Relaxed point defects in SrTe4Bi4 (P-3m1)

Each is one defect in a periodic cell, named by the atoms that it adds and removes. Nearby atoms may have rearranged, and its site needn't be the most stable one. Unless it was free, the lattice is the bulk crystal's, which may come from another functional.

One interstitial H atom (Bi16HSr4Te16), relaxed in r2SCAN+rVV10 with the lattice free:
37
Lattice="4.4622 7.7287 0 4.4622 -7.7287 -0.0001 -0.0001 15.4576 -18.457" pbc="T T T"
Sr 4.461 15.472 -18.444
Te 2.221 14.179 -16.419
Te 6.7 14.179 -16.419
Te 4.461 18.058 -16.419
Te 4.461 10.32 -16.065
Bi 4.461 5.167 -14.427
Bi 2.213 9.022 -14.294
Bi 6.708 9.022 -14.294
Bi 4.461 12.915 -14.294
Te 4.461 7.712 -12.662
Te 2.202 11.624 -12.662
Te 6.719 11.624 -12.662
Te 4.461 15.472 -12.556
Bi 4.461 2.595 -10.006
Bi 2.233 6.453 -10.006
Bi 6.688 6.453 -10.006
Bi 4.461 10.32 -10.019
Bi 4.461 5.167 -8.383
Bi 2.233 9.034 -8.393
Bi 6.688 9.034 -8.393
Bi 4.461 12.892 -8.393
Te 4.461 0.015 -5.756
Te 2.214 3.87 -5.771
Te 6.707 3.87 -5.771
Te 4.461 7.762 -5.771
Bi 4.461 2.6 -4.074
Bi 2.238 6.451 -4.074
Bi 6.684 6.451 -4.074
Bi 4.461 10.32 -4.065
Te 4.461 -2.471 -2.146
Te 2.308 1.258 -2.146
Te 6.613 1.258 -2.146
Te 4.461 5.167 -1.978
H 4.461 -5.138 -0.466
Sr 4.461 -7.495 -0.017
Sr 2.419 -3.959 -0.017
Sr 6.502 -3.959 -0.017
